Relaxed point defects in InSe (R-3m)

Each is one defect in a periodic cell, named by the atoms that it adds and removes. Nearby atoms may have rearranged, and its site needn't be the most stable one. Unless it was free, the lattice is the bulk crystal's, which may come from another functional.

One In vacancy (In23Se24, charge -1), relaxed in r2SCAN+rVV10:
47
Lattice="-8.0483 2.3233 -8.4413 -2.0121 -8.1317 -8.4413 -10.0604 1.1617 8.4413" pbc="T T T"
Se -12.095 -2.333 -11.192
Se -10.043 -5.804 -11.121
Se -6.046 -5.809 -11.127
Se -8.034 -2.359 -11.122
In -12.075 -4.638 -9.876
In -10.087 -1.234 -9.857
In -16.025 -4.672 -9.847
In -8.035 -4.66 -9.819
In -16.026 -4.637 -7.096
In -12.076 -4.626 -7.074
In -4.073 -4.572 -7.096
In -10.067 -1.232 -7.109
In -5.992 -1.237 -7.092
In -14.067 -1.145 -7.07
In -8.057 -4.657 -7.017
Se -18.365 -3.619 -6.451
Se -3.768 -7.091 -6.434
Se -8.032 0.282 -6.442
Se -14.064 -3.457 -5.76
Se -12.043 0.013 -5.838
Se -8.079 -6.973 -5.726
Se -10.076 -3.506 -5.738
Se -6.071 -3.504 -5.704
Se -14.042 -1.138 -2.804
Se -10.039 -1.136 -2.764
Se -12.036 2.329 -2.775
Se -8.071 -4.656 -2.666
Se -6.052 -1.185 -2.744
Se -12.081 -4.926 -2.071
Se -1.75 -1.025 -2.056
Se -16.342 2.445 -2.073
In -12.06 0.012 -1.484
In -6.048 -3.498 -1.434
In -14.116 -3.406 -1.413
In -10.048 -3.413 -1.397
In -16.037 -0.074 -1.408
In -8.038 -0.012 -1.433
In -4.089 -0.009 -1.404
In -12.082 0.017 1.317
In -4.088 0.031 1.348
In -10.031 -3.411 1.351
In -8.039 -0.003 1.37
Se -12.08 -2.284 2.621
Se -14.067 1.165 2.63
Se -10.071 1.164 2.614
Se -8.021 -2.31 2.685
In -10.055 1.16 8.404

One In vacancy (In23Se24, charge -3), relaxed in r2SCAN+rVV10:
47
Lattice="-8.0483 2.3233 -8.4413 -2.0121 -8.1317 -8.4413 -10.0604 1.1617 8.4413" pbc="T T T"
Se -10.033 -5.802 -11.09
Se -6.03 -5.811 -11.085
Se -12.082 -2.333 -11.108
Se -8.042 -2.323 -11.086
In -16.128 -4.708 -9.846
In -12.066 -4.647 -9.846
In -8.014 -4.631 -9.825
In -10.07 -1.112 -9.836
In -4.051 -4.686 -7.058
In -16.124 -4.602 -7.067
In -12.068 -4.636 -7.061
In -6.086 -1.163 -7.059
In -14.062 -1.145 -7.054
In -9.984 -1.148 -7.056
In -8.028 -4.635 -7.036
Se -18.19 -3.53 -5.966
Se -3.934 -7.004 -5.948
Se -8.031 0.09 -5.936
Se -8.074 -6.961 -5.773
Se -14.064 -3.471 -5.79
Se -10.063 -3.504 -5.783
Se -6.037 -3.487 -5.753
Se -12.051 0.018 -5.824
Se -14.075 -1.157 -2.705
Se -6.051 -1.173 -2.664
Se -10.051 -1.14 -2.678
Se -12.038 2.318 -2.684
Se -8.063 -4.658 -2.635
Se -12.082 -4.737 -2.512
Se -1.925 -1.114 -2.501
Se -16.177 2.359 -2.511
In -14.031 -3.479 -1.399
In -10.128 -3.492 -1.401
In -6.053 -3.5 -1.4
In -16.063 0.041 -1.4
In -12.084 -0.008 -1.422
In -8.047 -0.007 -1.398
In -3.987 -0.041 -1.392
In -10.042 -3.529 1.377
In -12.101 -0.008 1.367
In -8.044 0.003 1.387
In -3.985 0.067 1.387
Se -12.072 -2.317 2.624
Se -14.086 1.169 2.628
Se -10.078 1.159 2.63
Se -8.032 -2.311 2.653
In -10.057 1.16 8.431

One In vacancy (In23Se24, charge -2, atomic moments summing to 0.7 μB), relaxed in r2SCAN+rVV10:
47
Lattice="-8.0483 2.3233 -8.4413 -2.0121 -8.1317 -8.4413 -10.0604 1.1617 8.4413" pbc="T T T"
Se -12.098 -2.337 -11.174
Se -10.033 -5.802 -11.116
Se -6.044 -5.805 -11.126
Se -8.034 -2.346 -11.111
In -16.054 -4.695 -9.855
In -12.066 -4.641 -9.874
In -10.089 -1.195 -9.858
In -8.022 -4.648 -9.825
In -16.053 -4.622 -7.088
In -12.076 -4.631 -7.074
In -4.079 -4.613 -7.089
In -10.031 -1.214 -7.094
In -6.028 -1.223 -7.086
In -14.061 -1.142 -7.071
In -8.045 -4.648 -7.021
Se -18.282 -3.579 -6.252
Se -3.855 -7.046 -6.23
Se -8.029 0.191 -6.241
Se -14.056 -3.458 -5.772
Se -10.077 -3.517 -5.754
Se -12.04 0.019 -5.85
Se -8.09 -6.968 -5.745
Se -6.062 -3.5 -5.713
Se -14.05 -1.143 -2.797
Se -10.038 -1.128 -2.75
Se -12.023 2.33 -2.759
Se -8.074 -4.662 -2.656
Se -6.06 -1.184 -2.731
Se -12.084 -4.832 -2.261
Se -16.258 2.4 -2.274
Se -1.828 -1.068 -2.246
In -12.07 0.008 -1.487
In -6.055 -3.501 -1.433
In -14.088 -3.419 -1.421
In -10.081 -3.428 -1.405
In -16.032 -0.034 -1.417
In -8.041 -0.01 -1.43
In -4.06 -0.021 -1.417
In -12.093 0.005 1.316
In -10.028 -3.454 1.359
In -8.045 -0.003 1.37
In -4.059 0.055 1.351
Se -12.081 -2.294 2.606
Se -14.071 1.161 2.618
Se -10.081 1.157 2.608
Se -8.019 -2.308 2.671
In -10.055 1.163 8.407

One Se vacancy (In24Se23, charge -2), relaxed in r2SCAN+rVV10:
47
Lattice="-8.0483 2.3233 -8.4413 -2.0121 -8.1317 -8.4413 -10.0604 1.1617 8.4413" pbc="T T T"
In -10.081 -5.779 -15.519
Se -5.832 -5.892 -11.135
Se -12.041 -2.533 -11.045
Se -8.052 -2.549 -11.039
In -11.979 -5.087 -9.983
In -8.126 -5.093 -9.944
In -16.162 -4.665 -9.79
In -10.048 -1.336 -9.809
In -12.1 -4.599 -7.158
In -7.934 -4.582 -7.116
In -14.073 -1.117 -7.126
In -16.088 -4.592 -7.014
In -4.046 -4.606 -6.957
In -10.057 -1.201 -7.024
In -6.032 -1.174 -6.995
Se -4.032 -6.979 -5.763
Se -18.144 -3.454 -5.77
Se -10.051 -3.509 -5.783
Se -14.099 -3.399 -5.775
Se -12.071 0.013 -5.801
Se -8.056 0.043 -5.78
Se -8.042 -6.918 -5.743
Se -5.987 -3.423 -5.616
Se -12.269 2.261 -2.684
Se -8.053 -4.677 -2.639
Se -12.031 -4.639 -2.61
Se -2.044 -1.302 -2.614
Se -14.099 -1.219 -2.597
Se -9.955 -1.054 -2.58
Se -6.141 -1.067 -2.636
Se -16.16 2.236 -2.588
In -5.998 -3.47 -1.478
In -8.055 0.834 -1.547
In -10.012 -3.406 -1.405
In -4.063 -0.054 -1.409
In -12.057 -0.024 -1.395
In -14.061 -3.521 -1.304
In -16.161 -0.13 -1.343
In -8.038 0.2 1.225
In -10.049 -3.447 1.374
In -4.079 0.037 1.391
In -12.011 0.054 1.395
Se -8.03 -2.189 2.514
Se -14.069 1.196 2.648
Se -12.044 -2.29 2.671
Se -10.058 1.219 2.697
In -10.119 1.132 7.027

One Se vacancy (In24Se23, charge -4), relaxed in r2SCAN+rVV10:
47
Lattice="-8.0483 2.3233 -8.4413 -2.0121 -8.1317 -8.4413 -10.0604 1.1617 8.4413" pbc="T T T"
In -10.093 -5.818 -15.428
Se -5.928 -5.774 -11.145
Se -8.044 -2.16 -11.061
Se -12.117 -2.189 -11.048
In -11.547 -5.069 -10.771
In -8.497 -4.908 -10.358
In -16.127 -4.599 -9.752
In -10.092 -1.132 -9.818
In -11.823 -4.854 -7.654
In -7.978 -4.697 -7.411
In -16.077 -4.621 -6.978
In -14.091 -1.196 -7.011
In -10.071 -1.231 -7.044
In -6.046 -1.187 -6.961
In -4.099 -4.605 -6.937
Se -13.853 -3.624 -6.039
Se -10.035 -3.576 -5.946
Se -8.122 -6.971 -5.825
Se -12.058 0.004 -5.784
Se -4.072 -6.983 -5.725
Se -18.152 -3.535 -5.671
Se -6.09 -3.465 -5.681
Se -8.087 0 -5.723
Se -16.003 -0.301 -5.438
Se -6.11 -1.046 -2.65
Se -8.053 -4.585 -2.552
Se -10.077 -1.15 -2.559
Se -2.03 -1.084 -2.594
Se -12.288 2.282 -2.646
Se -16.143 2.38 -2.56
Se -12.018 -4.572 -2.467
Se -14.095 -1.164 -2.505
In -6.031 -3.337 -1.352
In -4.096 0.087 -1.405
In -8.087 0.519 -1.378
In -14.144 -3.492 -1.273
In -16.138 0.028 -1.303
In -12.053 0.058 -1.316
In -9.985 -3.369 -1.223
In -8.082 -0.333 1.382
In -4.122 0.028 1.397
In -11.98 0.054 1.463
In -9.972 -3.468 1.565
Se -12.075 -2.314 2.7
Se -14.076 1.165 2.69
Se -9.981 1.176 2.66
In -10.101 1.204 7.119

One Se vacancy (In24Se23, charge -3, atomic moments summing to 0.6 μB), relaxed in r2SCAN+rVV10:
47
Lattice="-8.0483 2.3233 -8.4413 -2.0121 -8.1317 -8.4413 -10.0604 1.1617 8.4413" pbc="T T T"
In -10.068 -5.797 -15.454
Se -5.973 -5.805 -11.109
Se -12.093 -2.353 -11.071
Se -8.043 -2.325 -11.057
In -11.65 -5.104 -10.346
In -8.437 -4.951 -10.082
In -16.117 -4.664 -9.8
In -10.086 -1.233 -9.832
In -11.909 -4.702 -7.423
In -7.882 -4.571 -7.228
In -14.074 -1.127 -7.104
In -16.053 -4.608 -7.022
In -10.056 -1.212 -7.043
In -6.021 -1.169 -6.958
In -4.07 -4.596 -6.921
Se -13.938 -3.494 -5.948
Se -8.05 -6.898 -5.751
Se -10.026 -3.523 -5.845
Se -12.064 0.017 -5.805
Se -4.026 -6.975 -5.719
Se -18.108 -3.497 -5.719
Se -8.07 0.022 -5.74
Se -5.986 -3.402 -5.578
Se -6.126 -1.05 -2.661
Se -12.235 2.251 -2.673
Se -8.066 -4.658 -2.612
Se -14.124 -1.209 -2.558
Se -10.087 -1.23 -2.602
Se -2.071 -1.179 -2.59
Se -16.157 2.302 -2.573
Se -12.1 -4.648 -2.535
In -6.026 -3.412 -1.452
In -8.158 0.49 -1.526
In -12.07 -0.011 -1.376
In -4.105 0.048 -1.383
In -14.169 -3.513 -1.271
In -10.054 -3.494 -1.32
In -16.153 -0.054 -1.31
In -8.013 0.027 1.31
In -11.979 0.053 1.41
In -4.083 0.056 1.42
In -10.009 -3.472 1.465
Se -12.039 -2.294 2.684
Se -7.995 -2.335 2.708
Se -14.037 1.194 2.666
Se -10.015 1.217 2.67
In -10.124 1.139 7.091

One interstitial In atom (In25Se24, charge +3), relaxed in r2SCAN+rVV10:
49
Lattice="-8.0483 2.3233 -8.4413 -2.0121 -8.1317 -8.4413 -10.0604 1.1617 8.4413" pbc="T T T"
In -10.081 -5.811 -15.478
Se -6.093 -5.893 -11.148
Se -10.063 -5.822 -11.086
Se -8.14 -2.348 -11.141
Se -12.077 -2.223 -10.925
In -16.071 -4.674 -9.878
In -8.029 -4.649 -9.851
In -12.095 -4.739 -9.811
In -9.979 -1.224 -9.616
In -4.015 -4.74 -7.275
In -6.115 -1.104 -7.264
In -16.073 -4.554 -7.07
In -8.139 -4.705 -7.045
In -12.094 -4.621 -7.004
In -10.023 -1.159 -6.858
In -14.083 -1.152 -6.82
Se -5.943 -3.433 -5.955
Se -18.11 -3.475 -5.797
Se -8.095 -6.949 -5.687
Se -3.968 -6.888 -5.744
Se -14.096 -3.533 -5.678
Se -10.064 -3.529 -5.71
Se -7.952 0.023 -5.74
Se -12.043 0.023 -5.649
In -4.018 -2.329 -4.225
Se -12.024 -4.673 -2.764
Se -14.114 -1.185 -2.797
Se -10.001 -1.179 -2.77
Se -12.057 2.372 -2.766
Se -16.089 2.365 -2.734
Se -7.986 -4.621 -2.604
Se -5.951 -1.222 -2.5
Se -2.105 -1.22 -2.489
In -14.086 -3.529 -1.596
In -16.129 -0.003 -1.581
In -12.074 -0.01 -1.627
In -10.072 -3.464 -1.453
In -8.135 0.01 -1.358
In -4.039 0.088 -1.177
In -6.097 -3.519 -1.14
In -12.011 0.034 1.134
In -9.971 -3.505 1.351
In -8.04 -0.025 1.448
In -4.023 0.039 1.584
Se -12.157 -2.27 2.483
Se -14.077 1.063 2.483
Se -10.124 1.131 2.603
Se -8.11 -2.309 2.765
In -9.968 1.216 7.038

One interstitial In atom (In25Se24, charge -1), relaxed in r2SCAN+rVV10:
49
Lattice="-8.0483 2.3233 -8.4413 -2.0121 -8.1317 -8.4413 -10.0604 1.1617 8.4413" pbc="T T T"
In -10.1 -5.774 -15.532
Se -12.065 -5.239 -13.899
Se -6.222 -5.911 -11.399
Se -10.08 -5.778 -11.139
Se -7.97 -2.363 -11.089
Se -12.018 -2.269 -11.134
In -12.131 -4.666 -9.908
In -8.018 -4.699 -9.868
In -16.168 -4.6 -9.871
In -9.944 -1.108 -9.865
In -4.121 -3.597 -7.664
In -13.987 -1.193 -7.203
In -16.129 -4.619 -7.094
In -12.125 -4.636 -7.144
In -8.11 -4.647 -7.107
In -10.015 -1.116 -7.095
In -6.003 -1.094 -7.119
Se -14.109 -3.45 -5.864
Se -10.136 -3.45 -5.892
Se -18.15 -3.395 -5.873
Se -12.072 0.013 -5.924
Se -8.005 0.027 -5.854
Se -8.097 -6.943 -5.806
Se -6.233 -3.4 -5.824
In -3.337 -4.907 -5.401
Se -14.027 -1.022 -2.879
Se -12.097 -4.596 -2.77
Se -10.068 -1.105 -2.776
Se -12.165 2.473 -2.78
Se -8.185 -4.58 -2.67
Se -6.046 -1.136 -2.705
Se -2.045 -1.095 -2.649
In -14.305 -3.486 -1.742
In -6.122 -3.461 -1.51
In -15.979 0.026 -1.47
In -10.209 -3.353 -1.402
In -8.087 0.015 -1.445
In -12.049 0.121 -1.419
In -4.064 0.077 -1.411
In -8.101 0.053 1.336
In -10.051 -3.337 1.395
In -12.326 -0.257 1.38
In -4.023 0.116 1.379
Se -7.872 -2.313 2.488
Se -10.146 1.209 2.497
Se -14.129 1.251 2.682
Se -11.249 -1.909 3.206
Se -8.118 0.061 5.738
In -10.093 1.268 7.016

One interstitial In atom (In25Se24, charge -3), relaxed in r2SCAN+rVV10:
49
Lattice="-8.0483 2.3233 -8.4413 -2.0121 -8.1317 -8.4413 -10.0604 1.1617 8.4413" pbc="T T T"
Se -11.924 -4.773 -14.159
Se -7.925 -2.626 -11.525
Se -10.063 -5.957 -11.187
Se -5.893 -5.938 -11.064
Se -11.906 -2.373 -10.98
In -7.996 -4.741 -9.882
In -9.715 -1.261 -9.88
In -16.055 -4.651 -9.795
In -11.904 -4.709 -9.752
In -7.629 -1.405 -7.993
In -4.916 -1.886 -7.269
In -7.888 -4.151 -7.082
In -7.994 2.172 -7.103
In -16.058 -4.738 -7.02
In -11.927 -4.625 -6.973
In -10.672 -1.046 -7.008
In -3.992 -4.765 -6.877
In -14.005 -1.083 -6.934
Se -7.999 -6.727 -5.938
Se -18.088 -3.57 -5.815
Se -14.038 -3.482 -5.815
Se -8.295 -0.047 -5.812
Se -10.05 -3.422 -5.655
Se -5.865 -3.807 -5.346
Se -12.454 0.284 -5.319
Se -1.944 -1.212 -2.673
Se -12.066 -4.603 -2.558
Se -14.005 -1.214 -2.603
Se -10.018 -1.21 -2.597
Se -5.91 -1.192 -2.565
Se -11.98 2.354 -2.555
Se -7.918 -4.606 -2.529
In -16.193 0.183 -1.87
In -7.983 -0.05 -1.362
In -10.01 -3.523 -1.333
In -5.846 -3.492 -1.263
In -3.874 -0.082 -1.261
In -12.028 -0.005 -1.313
In -14.117 -3.498 -1.228
In -10.024 -3.53 1.431
In -7.933 0.063 1.406
In -12.003 0.031 1.472
In -3.996 0.011 1.533
Se -11.978 -2.347 2.702
Se -8.071 -2.28 2.658
Se -9.949 1.159 2.705
Se -13.919 1.249 2.867
Se -7.925 0.331 5.496
In -9.969 1.107 6.995

One interstitial In atom (In25Se24, charge -2, atomic moments summing to 0.5 μB), loosely relaxed in r2SCAN+rVV10:
49
Lattice="-8.0483 2.3233 -8.4413 -2.0121 -8.1317 -8.4413 -10.0604 1.1617 8.4413" pbc="T T T"
In -9.998 -5.934 -15.513
Se -11.941 -4.749 -14.157
Se -8.026 -2.569 -11.425
Se -10.043 -5.932 -11.139
Se -5.905 -5.897 -11.065
Se -11.955 -2.383 -11.006
In -7.985 -4.722 -9.881
In -16.055 -4.664 -9.802
In -11.95 -4.716 -9.767
In -9.848 -1.273 -9.802
In -7.611 -1.46 -7.977
In -4.856 -1.813 -7.309
In -7.929 -4.294 -7.081
In -16.05 -4.738 -7.021
In -11.969 -4.633 -6.99
In -14.042 -1.095 -6.97
In -3.998 -4.747 -6.898
In -10.544 -1.036 -6.946
Se -7.986 -6.785 -5.883
Se -18.07 -3.574 -5.785
Se -14.042 -3.47 -5.81
Se -8.236 -0.039 -5.787
Se -10.061 -3.426 -5.695
Se -5.908 -3.728 -5.434
Se -12.372 0.232 -5.432
Se -12.064 -4.61 -2.56
Se -14 -1.21 -2.638
Se -10.015 -1.212 -2.592
Se -5.925 -1.179 -2.591
Se -1.926 -1.24 -2.623
Se -11.998 2.319 -2.574
Se -7.934 -4.619 -2.544
In -16.163 0.2 -1.853
In -7.986 -0.055 -1.355
In -10.008 -3.526 -1.327
In -5.884 -3.485 -1.303
In -3.892 -0.062 -1.304
In -12.035 -0.023 -1.309
In -14.091 -3.479 -1.249
In -10.028 -3.545 1.443
In -7.934 0.044 1.418
In -11.932 0.036 1.482
In -3.981 0.036 1.485
Se -11.989 -2.342 2.7
Se -8.064 -2.296 2.676
Se -9.918 1.18 2.731
Se -13.874 1.241 2.864
Se -7.942 0.336 5.504
In -9.96 1.12 7.026

One interstitial Se atom (In24Se25, charge +2), loosely relaxed in r2SCAN+rVV10:
49
Lattice="-8.0483 2.3233 -8.4413 -2.0121 -8.1317 -8.4413 -10.0604 1.1617 8.4413" pbc="T T T"
In -9.992 -5.813 -15.532
Se -8.433 -2.542 -11.42
Se -10.003 -5.838 -11.061
Se -5.997 -5.801 -11.114
Se -12.08 -2.322 -11.086
In -16.009 -4.717 -9.832
In -12.003 -4.637 -9.826
In -7.96 -4.614 -9.808
In -10.07 -1.172 -9.827
In -16.064 -4.616 -7.062
In -14.008 -1.153 -7.067
In -10.01 -1.219 -7.051
In -12.04 -4.634 -7.042
In -8.05 -4.622 -7.042
In -4.01 -4.629 -7.025
Se -7.98 -6.974 -5.816
Se -3.955 -7.006 -5.818
Se -18.077 -3.508 -5.787
Se -14.053 -3.444 -5.784
In -5.889 -1.175 -5.75
Se -12.022 -0.009 -5.787
Se -10.035 -3.49 -5.739
Se -8.13 0.067 -5.69
Se -6.03 -3.728 -5.551
In -16.421 0.084 -2.834
Se -12.006 -4.685 -2.719
Se -10.05 -1.188 -2.658
Se -6.008 -1.174 -2.694
Se -1.958 -1.198 -2.675
Se -11.99 2.333 -2.71
Se -8.051 -4.689 -2.629
Se -14.059 -1.15 -2.254
In -10.05 -3.508 -1.376
In -6.05 -3.517 -1.406
In -8.038 -0.017 -1.393
In -3.972 -0.016 -1.417
In -14.002 -3.742 -1.339
In -11.854 0.143 -1.303
Se -15.543 -0.835 -0.363
In -10.085 -3.505 1.405
In -12.015 0.021 1.444
In -7.998 0.022 1.399
In -3.967 -0.014 1.371
Se -12.074 -2.296 2.667
Se -8.023 -2.345 2.671
Se -9.986 1.178 2.675
Se -13.798 1.339 2.886
Se -7.993 0.268 5.549
In -10.019 1.132 7.022

One interstitial Se atom (In24Se25, charge -2), loosely relaxed in r2SCAN+rVV10:
49
Lattice="-8.0483 2.3233 -8.4413 -2.0121 -8.1317 -8.4413 -10.0604 1.1617 8.4413" pbc="T T T"
In -10.06 -5.798 -15.411
Se -10.214 -5.9 -11.316
Se -11.988 -2.405 -11.122
Se -5.947 -5.729 -10.979
Se -7.923 -2.322 -10.994
In -16.117 -4.516 -10.072
In -8.208 -4.758 -10.017
In -12.105 -4.737 -9.873
In -10.003 -1.203 -9.835
In -8.59 -4.964 -7.315
In -16.08 -4.262 -7.338
In -13.871 -1.033 -7.233
In -12.217 -4.719 -7.097
In -9.955 -1.227 -7.059
In -3.944 -4.439 -6.752
In -5.832 -1.173 -6.77
Se -6.59 -3.793 -6.413
Se -14.071 -3.286 -5.926
Se -11.932 0.072 -5.859
Se -8.178 -7.116 -5.822
Se -18.085 -3.463 -5.81
Se -10.253 -3.54 -5.811
Se -4.039 -6.916 -5.74
Se -8.017 -0.032 -5.746
Se -4.149 -2.369 -5.084
Se -7.936 -4.569 -2.988
Se -6.059 -1.052 -2.684
Se -12.125 -4.661 -2.582
Se -14.087 -1.164 -2.568
Se -10.188 -1.152 -2.625
Se -1.998 -1.166 -2.613
Se -12.126 2.207 -2.629
Se -16.153 2.281 -2.618
In -9.946 -3.552 -1.592
In -5.984 -3.457 -1.569
In -8.137 0.01 -1.432
In -4.019 0.038 -1.386
In -14.029 -3.397 -1.12
In -12.154 -0.05 -1.129
In -16 0.011 -1.139
In -9.732 -3.622 1.146
In -8.176 -0.09 1.345
In -4.014 0.107 1.385
In -12.244 -0.09 1.709
Se -11.484 -2.508 2.545
Se -7.854 -2.398 2.545
Se -13.968 1.789 2.498
Se -10.074 1.153 2.694
In -10.067 1.152 7.133

One interstitial Se atom (In24Se25, charge -4), loosely relaxed in r2SCAN+rVV10:
49
Lattice="-8.0483 2.3233 -8.4413 -2.0121 -8.1317 -8.4413 -10.0604 1.1617 8.4413" pbc="T T T"
In -10.02 -5.819 -15.521
Se -12.097 -4.827 -14.243
Se -14.151 -5.455 -11.384
Se -10.1 -5.723 -11.155
Se -6.25 -5.973 -11.122
Se -8.2 -2.258 -11.013
In -16.092 -4.636 -9.892
In -12.129 -4.597 -9.86
In -8.106 -4.613 -9.837
In -10.173 -1.087 -9.778
In -4.031 -4.79 -7.172
In -5.788 -1.241 -7.178
In -15.966 -4.872 -7.13
In -8.077 -4.674 -7.064
In -11.98 -4.594 -7.08
In -14.145 -1.135 -6.992
In -10.023 -1.08 -7.018
Se -8.229 -7.05 -6.001
Se -17.975 -3.609 -5.905
Se -14.079 -3.517 -5.873
Se -6.012 -3.545 -5.863
Se -7.897 -0.02 -5.886
Se -9.976 -3.365 -5.766
Se -12.098 -0.031 -5.731
Se -16.102 -0.02 -5.645
Se -2.166 -4.064 -5.411
Se -14.731 -1.531 -3.213
Se -10.018 -1.079 -2.814
Se -12.091 -4.575 -2.654
Se -6.064 -1.198 -2.669
Se -16.108 2.316 -2.658
Se -4.161 -4.501 -2.588
Se -2.004 -1.112 -2.641
Se -8.314 -4.524 -2.401
In -14.244 -3.472 -1.545
In -15.986 -0.094 -1.506
In -4.088 -0.074 -1.352
In -8.07 0.053 -1.398
In -6.207 -3.445 -1.315
In -10.439 -3.085 -1.187
In -11.232 0.725 -1.059
Se -13.024 -1.11 -0.323
In -8.708 -0.173 1.328
In -4.112 -0.05 1.415
In -10.119 -3.441 1.55
In -11.604 -0.466 1.86
Se -13.902 1.015 2.674
Se -9.835 1.579 3.024
In -10.032 1.235 7.033

One interstitial Se atom (In24Se25, charge -1, atomic moments summing to 0.5 μB), relaxed in r2SCAN+rVV10:
49
Lattice="-8.0483 2.3233 -8.4413 -2.0121 -8.1317 -8.4413 -10.0604 1.1617 8.4413" pbc="T T T"
In -10.035 -5.791 -15.436
Se -7.932 -2.005 -11.373
Se -10.133 -5.841 -11.158
Se -11.957 -2.31 -11.052
In -7.887 -4.579 -10.812
In -16.032 -4.592 -9.785
In -9.905 -1.203 -9.806
In -11.96 -4.572 -9.695
Se -7.075 -4.178 -8.434
In -13.974 -1.069 -7.094
In -16.018 -4.594 -7.014
In -9.911 -1.197 -7.025
In -8.799 -5.067 -6.852
In -11.988 -4.592 -6.905
In -4.059 -4.537 -6.924
In -5.956 -1.242 -6.931
Se -11.941 0.088 -5.884
Se -14.046 -3.361 -5.784
Se -3.973 -6.919 -5.739
Se -18.062 -3.455 -5.744
Se -7.974 0.026 -5.736
Se -7.951 -7.157 -5.487
Se -10.16 -3.297 -5.447
Se -5.784 -3.332 -5.441
Se -15.728 -4.705 -2.967
Se -12.004 -4.608 -2.566
Se -7.96 -4.606 -2.636
Se -14.005 -1.115 -2.58
Se -9.974 -1.123 -2.562
Se -5.977 -1.051 -2.626
Se -16.027 2.369 -2.573
Se -1.968 -1.144 -2.52
Se -11.961 2.367 -2.524
In -5.934 -3.409 -1.424
In -3.977 0.166 -1.386
In -9.975 -3.475 -1.343
In -14.069 -3.44 -1.274
In -16.046 -0.004 -1.284
In -11.999 0.023 -1.296
In -7.96 0.054 -1.277
In -9.989 -3.44 1.431
In -3.983 0.157 1.394
In -12.012 0.025 1.475
In -7.999 0.066 1.514
Se -11.964 -2.293 2.704
Se -7.945 -2.323 2.663
Se -13.998 1.241 2.683
Se -10.035 1.195 2.787
In -9.989 1.201 7.116

In in place of one Se atom (In25Se23, charge +3), relaxed in r2SCAN+rVV10:
48
Lattice="-8.0483 2.3233 -8.4413 -2.0121 -8.1317 -8.4413 -10.0604 1.1617 8.4413" pbc="T T T"
In -10.059 -5.79 -15.822
In -10.172 -5.843 -12.307
Se -6.077 -5.818 -11.096
Se -12.032 -2.4 -11.069
Se -8.053 -2.387 -11.084
In -16.127 -4.642 -9.837
In -10.042 -1.172 -9.817
In -12.16 -4.621 -9.668
In -7.851 -4.561 -9.641
In -3.995 -4.603 -7.05
In -14.088 -1.15 -7.064
In -16.115 -4.687 -7.035
In -10.132 -1.125 -7.024
In -5.988 -1.128 -7.05
In -12.05 -4.654 -6.857
In -8.08 -4.648 -6.851
Se -3.942 -7.03 -5.867
Se -8.062 0.134 -5.859
Se -18.246 -3.535 -5.82
Se -14.134 -3.465 -5.783
Se -6.013 -3.452 -5.775
Se -7.993 -6.98 -5.681
Se -10.061 -3.416 -5.684
Se -12.116 -0.007 -5.711
Se -12.082 -4.583 -2.766
Se -16.036 2.287 -2.769
Se -8.05 -4.653 -2.67
Se -2.077 -1.224 -2.731
Se -6.076 -1.122 -2.669
Se -14.076 -1.17 -2.644
Se -10.007 -1.12 -2.601
Se -12.025 2.331 -2.623
In -14.07 -3.499 -1.406
In -10.073 -3.531 -1.398
In -6.044 -3.496 -1.409
In -16.081 0.022 -1.412
In -12.074 -0.004 -1.365
In -4.019 -0.022 -1.396
In -8.026 -0.099 -1.237
In -10.13 -3.455 1.4
In -4.052 -0.064 1.399
In -12.085 0.003 1.418
In -8.04 0.063 1.57
Se -8.08 -2.342 2.634
Se -12.093 -2.311 2.715
Se -14.084 1.168 2.715
Se -10.092 1.147 2.762
In -10.06 1.155 6.754

In in place of one Se atom (In25Se23, charge -1), loosely relaxed in r2SCAN+rVV10:
48
Lattice="-8.0483 2.3233 -8.4413 -2.0121 -8.1317 -8.4413 -10.0604 1.1617 8.4413" pbc="T T T"
In -10.097 -5.821 -15.531
In -10.059 -5.808 -11.472
Se -5.857 -5.811 -11.126
Se -7.953 -2.143 -11.105
In -12.119 -4.642 -10.097
In -8.026 -4.622 -10.086
In -10.052 -1.156 -9.858
In -16.128 -4.615 -9.708
In -12.128 -4.615 -7.251
In -8.039 -4.628 -7.263
In -10.079 -1.164 -7.065
In -4.031 -4.634 -6.979
In -14.089 -1.161 -6.961
In -6.027 -1.158 -6.952
In -16.1 -4.627 -6.917
Se -8.107 -6.938 -5.905
Se -10.076 -3.522 -5.912
Se -6.097 -3.516 -5.771
Se -12.055 0.027 -5.751
Se -4.022 -6.997 -5.736
Se -18.214 -3.543 -5.653
Se -14.05 -3.486 -5.714
Se -8.085 0.031 -5.732
Se -4.066 -4.511 -2.687
Se -5.934 -1.28 -2.684
Se -2.009 -1.155 -2.678
Se -12.287 2.293 -2.666
Se -12.028 -4.679 -2.618
Se -8.019 -4.643 -2.559
Se -10.189 -1.372 -2.636
Se -14.123 -1.182 -2.572
Se -16.077 2.358 -2.594
In -8.072 -0.046 -1.68
In -12.076 -0.006 -1.389
In -4.027 0.017 -1.418
In -10.057 -3.583 -1.263
In -14.025 -3.511 -1.321
In -6.008 -3.478 -1.288
In -16.074 0.058 -1.288
In -8.061 -0.011 1.166
In -12.043 0.024 1.393
In -4.053 0.01 1.379
In -10.069 -3.507 1.519
Se -10.006 1.205 2.554
Se -12.084 -2.29 2.711
Se -8.056 -2.267 2.674
Se -14.053 1.152 2.723
In -10.086 1.134 7.026
